Relaxed structures: LaSc2S4I

A uniaxial stress strained LaSc2S4I along [100]. Positive strain is tensile. Indices refer to the conventional cell of the ordered crystal (P4/mmm). The atoms and the rest of the lattice relaxed, so that the only stress is the imposed one.

LaSc2S4I (P4/mmm), relaxed in LDA (CP2K):
{"group": "P4/mmm", "cell": {"a": 4.743, "c": 10.331}, "sites": [["I", "1a", 0, 0, 0], ["La", "1d", 0.5, 0.5, 0.5], ["S", "4i", 0, 0.5, 0.333], ["Sc", "2g", 0, 0, 0.2671]]}

LaSc2S4I (P4/mmm), -1% uniaxial strain along [100], relaxed in PBEsol (VASP):
{"group": "Pmmm", "cell": {"a": 4.73, "b": 4.804, "c": 10.462}, "sites": [["I", "1a", 0, 0, 0], ["La", "1h", 0.5, 0.5, 0.5], ["S", "2r", 0, 0.5, 0.3322], ["S", "2s", 0.5, 0, 0.3371], ["Sc", "2q", 0, 0, 0.2673]]}

LaSc2S4I (P4/mmm), -1% uniaxial strain along [100], relaxed in LDA (CP2K):
{"group": "Pmmm", "cell": {"a": 4.695, "b": 4.77, "c": 10.355}, "sites": [["I", "1a", 0, 0, 0], ["La", "1h", 0.5, 0.5, 0.5], ["S", "2r", 0, 0.5, 0.3306], ["S", "2s", 0.5, 0, 0.3358], ["Sc", "2q", 0, 0, 0.2666]]}

LaSc2S4I (P4/mmm), -2% uniaxial strain along [100], relaxed in PBEsol (VASP):
{"group": "Pmmm", "cell": {"a": 4.682, "b": 4.828, "c": 10.491}, "sites": [["I", "1a", 0, 0, 0], ["La", "1h", 0.5, 0.5, 0.5], ["S", "2r", 0, 0.5, 0.3299], ["S", "2s", 0.5, 0, 0.3398], ["Sc", "2q", 0, 0, 0.2666]]}

LaSc2S4I (P4/mmm), -2% uniaxial strain along [100], relaxed in LDA (CP2K):
{"group": "Pmmm", "cell": {"a": 4.648, "b": 4.795, "c": 10.385}, "sites": [["I", "1a", 0, 0, 0], ["La", "1h", 0.5, 0.5, 0.5], ["S", "2r", 0, 0.5, 0.3282], ["S", "2s", 0.5, 0, 0.3386], ["Sc", "2q", 0, 0, 0.2659]]}

LaSc2S4I (P4/mmm), -3% uniaxial strain along [100], relaxed in PBEsol (VASP):
{"group": "Pmmm", "cell": {"a": 4.634, "b": 4.852, "c": 10.526}, "sites": [["I", "1a", 0, 0, 0], ["La", "1h", 0.5, 0.5, 0.5], ["S", "2r", 0, 0.5, 0.3277], ["S", "2s", 0.5, 0, 0.3425], ["Sc", "2q", 0, 0, 0.2659]]}

LaSc2S4I (P4/mmm), -3% uniaxial strain along [100], relaxed in LDA (CP2K):
{"group": "Pmmm", "cell": {"a": 4.601, "b": 4.819, "c": 10.419}, "sites": [["I", "1a", 0, 0, 0], ["La", "1h", 0.5, 0.5, 0.5], ["S", "2r", 0, 0.5, 0.3258], ["S", "2s", 0.5, 0, 0.3413], ["Sc", "2q", 0, 0, 0.2652]]}

LaSc2S4I (P4/mmm), -3% uniaxial strain along [100], other dimensions held, relaxed in PBEsol (VASP):
{"group": "Pmmm", "cell": {"a": 4.634, "b": 4.778, "c": 10.437}, "sites": [["I", "1a", 0, 0, 0], ["La", "1h", 0.5, 0.5, 0.5], ["S", "2r", 0, 0.5, 0.3292], ["S", "2s", 0.5, 0, 0.3398], ["Sc", "2q", 0, 0, 0.2653]]}

LaSc2S4I (P4/mmm), -3% uniaxial strain along [100], other dimensions held, relaxed in LDA (CP2K):
{"group": "Pmmm", "cell": {"a": 4.601, "b": 4.743, "c": 10.332}, "sites": [["I", "1a", 0, 0, 0], ["La", "1h", 0.5, 0.5, 0.5], ["S", "2r", 0, 0.5, 0.3275], ["S", "2s", 0.5, 0, 0.3385], ["Sc", "2q", 0, 0, 0.2647]]}
